Relaxed crystal structures

MgNi5As4 (I4/mmm), relaxed in r2SCAN+rVV10:
{"group": "I4/mmm", "cell": {"a": 7.437, "c": 5.203}, "sites": [["Mg", "2a", 0, 0, 0], ["Ni", "2b", 0, 0, 0.5], ["Ni", "8f", 0.25, 0.25, 0.25], ["As", "8j", 0.174, 0.5, 0]]}

MgNi5As4 (P-3m1), relaxed in r2SCAN+rVV10:
{"group": "P-3m1", "cell": {"a": 3.828, "c": 11.711}, "sites": [["Mg", "1a", 0, 0, 0], ["Ni", "1b", 0, 0, 0.5], ["Ni", "2d", "2/3", "1/3", 0.1961], ["Ni", "2d", "1/3", "2/3", 0.3387], ["As", "2d", "1/3", "2/3", 0.142], ["As", "2d", "2/3", "1/3", 0.3936]]}

MgNi5As4 (C2/m), relaxed in r2SCAN+rVV10:
{"group": "C2/m", "cell": {"a": 12.506, "b": 3.532, "c": 8.449, "beta": 131.65}, "sites": [["Mg", "2d", 0, 0.5, 0.5], ["Ni", "2a", 0, 0, 0], ["Ni", "4i", 0.305, 0, 0.7128], ["Ni", "4i", 0.4209, 0, 0.1244], ["As", "4i", 0.09, 0, 0.3541], ["As", "4i", 0.2334, 0, 0.1316]]}

MgNi5As4 (Amm2), relaxed in r2SCAN+rVV10:
{"group": "Amm2", "cell": {"a": 3.569, "b": 6.878, "c": 11.641}, "sites": [["Mg", "2a", 0, 0, 0], ["Ni", "2b", 0.5, 0, 0.1937], ["Ni", "4d", 0, 0.195, 0.7215], ["Ni", "4e", 0.5, 0.1983, 0.3888], ["As", "2a", 0, 0, 0.3311], ["As", "2b", 0.5, 0, 0.8055], ["As", "4e", 0.5, 0.2257, 0.5849]]}

MgNi5As4 (P21/m), relaxed in r2SCAN+rVV10:
{"group": "P2_1/m", "cell": {"a": 9.224, "b": 3.684, "c": 8.375, "beta": 96.31}, "sites": [["Mg", "2e", 0.7372, 0.75, 0.8492], ["Ni", "2e", 0.474, 0.25, 0.8848], ["Ni", "2e", 0.9189, 0.25, 0.0591], ["Ni", "2e", 0.8036, 0.25, 0.5922], ["Ni", "2e", 0.5985, 0.25, 0.3579], ["Ni", "2e", 0.9865, 0.25, 0.3758], ["As", "2e", 0.6732, 0.25, 0.086], ["As", "2e", 0.981, 0.25, 0.8018], ["As", "2e", 0.5676, 0.25, 0.6401], ["As", "2e", 0.1949, 0.25, 0.5743]]}

MgNi5As4 (Amm2), relaxed in r2SCAN+rVV10:
{"group": "Amm2", "cell": {"a": 3.525, "b": 6.676, "c": 11.857}, "sites": [["Mg", "2a", 0, 0, 0], ["Ni", "2a", 0, 0, 0.5416], ["Ni", "4d", 0, 0.1934, 0.7338], ["Ni", "4e", 0.5, 0.1935, 0.4084], ["As", "2a", 0, 0, 0.3304], ["As", "2b", 0.5, 0, 0.8204], ["As", "4e", 0.5, 0.2441, 0.6014]]}

MgNi5As4 (P-1), relaxed in r2SCAN+rVV10:
{"group": "P-1", "cell": {"a": 6.734, "b": 7.045, "c": 12.049, "alpha": 81.37, "beta": 81.91, "gamma": 89.97}, "sites": [["Mg", "2i", 0.2072, 0.3273, 0.1792], ["Mg", "2i", 0.209, 0.8404, 0.1606], ["Ni", "2i", 0.5269, 0.1155, 0.0757], ["Ni", "2i", 0.935, 0.1151, 0.0751], ["Ni", "2i", 0.5231, 0.5946, 0.0856], ["Ni", "2i", 0.9333, 0.595, 0.0855], ["Ni", "2i", 0.6947, 0.3216, 0.221], ["Ni", "2i", 0.6755, 0.7982, 0.3078], ["Ni", "2i", 0.1467, 0.0844, 0.4018], ["Ni", "2i", 0.1457, 0.4659, 0.4064], ["Ni", "2i", 0.6499, 0.0857, 0.4173], ["Ni", "2i", 0.6489, 0.4586, 0.4194], ["As", "2i", 0.257, 0.1348, 0.9742], ["As", "2i", 0.2535, 0.6232, 0.9853], ["As", "2i", 0.4486, 0.0476, 0.2724], ["As", "2i", 0.9169, 0.05, 0.2722], ["As", "2i", 0.4435, 0.5669, 0.2782], ["As", "2i", 0.9186, 0.5636, 0.2779], ["As", "2i", 0.8788, 0.2461, 0.5075], ["As", "2i", 0.3703, 0.2489, 0.4956]]}

MgNi5As4 (C2), relaxed in r2SCAN+rVV10:
{"group": "C2", "cell": {"a": 9.728, "b": 9.737, "c": 23.601, "beta": 90.38}, "sites": [["Mg", "4c", 0.2462, 0.25, 0.0513], ["Mg", "4c", -0.0068, 0.4541, 0.0619], ["Mg", "4c", 0.8693, 0.1019, 0.2169], ["Mg", "4c", 0.1201, 0.8502, 0.227], ["Ni", "2a", 0, -0.0652, 0], ["Ni", "4c", 0.9708, 0.2028, 0.1034], ["Ni", "4c", 0.221, 0.9514, 0.0916], ["Ni", "4c", 0.7677, -0.0035, 0.1035], ["Ni", "4c", 0.0122, 0.7512, 0.0932], ["Ni", "4c", 0.146, 0.1123, 0.1781], ["Ni", "4c", 0.3577, 0.3247, 0.1779], ["Ni", "4c", 0.8827, 0.3783, 0.1769], ["Ni", "4c", 0.0899, 0.587, 0.1767], ["Ni", "4c", 0.1204, 0.351, 0.2904], ["Ni", "4c", 0.8696, 0.6013, 0.2463], ["Ni", "4c", 0.7165, 0.2557, 0.338], ["Ni", "4c", 0.5262, 0.4463, 0.3387], ["Ni", "4c", 0.9664, 0.5105, 0.3454], ["Ni", "4c", 0.7801, 0.6957, 0.3455], ["Ni", "4c", 0.0903, 0.132, 0.4296], ["Ni", "4c", 0.904, 0.3182, 0.4299], ["Ni", "4c", 0.348, 0.3826, 0.4288], ["Ni", "4c", 0.1533, 0.577, 0.4285], ["Ni", "2b", 0, 0.7266, 0.5], ["Ni", "4c", 0.7509, 0.4774, 0.4832], ["As", "2a", 0, 0.1871, 0], ["As", "2a", 0, 0.6887, 0], ["As", "4c", 0.243, 0.0089, -0.0039], ["As", "4c", 0.1208, 0.3492, 0.155], ["As", "4c", 0.3656, 0.1025, 0.143], ["As", "4c", -0.0014, -0.0268, 0.126], ["As", "4c", 0.7397, 0.228, 0.1255], ["As", "4c", 0.1231, 0.1129, 0.2752], ["As", "4c", 0.359, 0.35, 0.2748], ["As", "4c", 0.8826, 0.3556, 0.2746], ["As", "4c", 0.1183, 0.5892, 0.274], ["As", "4c", 0.7456, 0.4739, 0.3858], ["As", "4c", 0.0002, 0.7299, 0.3892], ["As", "4c", 0.8739, 0.1034, 0.3831], ["As", "4c", 0.1226, 0.3518, 0.3892], ["As", "2b", 0, -0.0191, 0.5], ["As", "2b", 0, 0.4752, 0.5], ["As", "4c", 0.2471, 0.2262, 0.5002]]}

MgNi5As4 (P41), relaxed in r2SCAN+rVV10:
{"group": "P4_1", "cell": {"a": 6.699, "c": 25.261}, "sites": [["Mg", "4a", 0.3847, 0.649, 0.2005], ["Mg", "4a", 0.8783, 0.6177, 0.197], ["Ni", "4a", 0.1083, 0.6192, 0.0224], ["Ni", "4a", 0.1211, 0.1222, 0.9715], ["Ni", "4a", 0.1588, 0.9415, 0.0638], ["Ni", "4a", 0.1583, 0.2958, 0.0626], ["Ni", "4a", 0.606, 0.9298, 0.0553], ["Ni", "4a", 0.6063, 0.309, 0.054], ["Ni", "4a", 0.0882, 0.9179, 0.1579], ["Ni", "4a", 0.0835, 0.316, 0.1556], ["Ni", "4a", 0.6689, 0.9146, 0.1548], ["Ni", "4a", 0.6722, 0.3215, 0.1523], ["As", "4a", 0.3557, 0.8467, -0.0065], ["As", "4a", 0.8935, 0.872, -0.0001], ["As", "4a", 0.354, 0.3929, -0.0079], ["As", "4a", 0.8937, 0.3674, -0.001], ["As", "4a", 0.3851, 0.1197, 0.122], ["As", "4a", 0.8741, 0.1141, 0.1017], ["As", "4a", 0.1791, 0.6185, 0.1119], ["As", "4a", 0.5796, 0.62, 0.1063]]}

MgNi5As4 (P42mc), relaxed in r2SCAN+rVV10:
{"group": "P4_2mc", "cell": {"a": 6.917, "c": 11.667}, "sites": [["Mg", "2c", 0, 0.5, 0.395], ["Mg", "2b", 0.5, 0.5, 0.4114], ["Ni", "2a", 0, 0, 0.0348], ["Ni", "2c", 0, 0.5, 0.9398], ["Ni", "4d", 0.3098, 0, 0.6459], ["Ni", "4e", 0.3023, 0.5, 0.6171], ["Ni", "8f", 0.2671, 0.1982, 0.2986], ["As", "8f", 0.2259, 0.2403, -0.0045], ["As", "4e", 0.2634, 0.5, 0.2148], ["As", "2a", 0, 0, 0.239], ["As", "2c", 0, 0.5, 0.7146]]}

MgNi5As4 (I41md), relaxed in r2SCAN+rVV10:
{"group": "I4_1md", "cell": {"a": 6.913, "c": 23.486}, "sites": [["Mg", "4a", 0, 0, 0.4523], ["Mg", "4a", 0, 0, 0.705], ["Ni", "4a", 0, 0, 0.0151], ["Ni", "4a", 0, 0, 0.2217], ["Ni", "8b", 0, 0.8109, 0.3208], ["Ni", "8b", 0, 0.3027, 0.8106], ["Ni", "16c", 0.1967, 0.2521, 0.1502], ["As", "16c", 0.2442, 0.2281, 0.9984], ["As", "8b", 0, 0.759, 0.6087], ["As", "4a", 0, 0, 0.1166], ["As", "4a", 0, 0, 0.861]]}

MgNi5As4 (Pmmn), relaxed in r2SCAN+rVV10:
{"group": "Pmmn", "origin": 2, "cell": {"a": 6.738, "b": 3.591, "c": 11.635}, "sites": [["Mg", "2b", 0.25, 0.75, 0.1709], ["Ni", "4f", 0.5469, 0.25, 0.077], ["Ni", "2a", 0.25, 0.25, 0.6995], ["Ni", "4f", 0.5665, 0.25, 0.5937], ["As", "2a", 0.25, 0.25, 0.9751], ["As", "4f", 0.5238, 0.25, 0.276], ["As", "2a", 0.25, 0.25, 0.4942]]}

MgNi5As4 (Cmc21), relaxed in r2SCAN+rVV10:
{"group": "Cmc2_1", "cell": {"a": 3.454, "b": 56.571, "c": 5.814}, "sites": [["Mg", "4a", 0, 0.1023, 0.0011], ["Mg", "4a", 0, 0.2993, 0.0005], ["Ni", "4a", 0, 0.0352, 0.2944], ["Ni", "4a", 0, 0.0777, 0.4295], ["Ni", "4a", 0, 0.1263, 0.4255], ["Ni", "4a", 0, 0.1674, 0.2811], ["Ni", "4a", 0, 0.2341, 0.2803], ["Ni", "4a", 0, 0.2752, 0.4252], ["Ni", "4a", 0, 0.3234, 0.4256], ["Ni", "4a", 0, 0.3646, 0.2813], ["Ni", "4a", 0, 0.431, 0.284], ["Ni", "4a", 0, 0.4717, 0.4396], ["As", "4a", 0, 0.0423, 0.6865], ["As", "4a", 0, 0.162, 0.6695], ["As", "4a", 0, 0.2007, 0.0748], ["As", "4a", 0, 0.2394, 0.6688], ["As", "4a", 0, 0.3591, 0.6697], ["As", "4a", 0, 0.3979, 0.0736], ["As", "4a", 0, 0.4359, 0.6739], ["As", "4a", 0, 0.4909, 0.7983]]}

MgNi4As3 (Imm2), relaxed in r2SCAN+rVV10:
{"group": "Imm2", "cell": {"a": 3.455, "b": 11.126, "c": 5.843}, "sites": [["Mg", "2a", 0, 0, 0], ["Ni", "4d", 0, 0.1219, 0.4242], ["Ni", "4d", 0, 0.3305, 0.2802], ["As", "4d", 0, 0.3038, 0.6678], ["As", "2b", 0, 0.5, 0.0746]]}
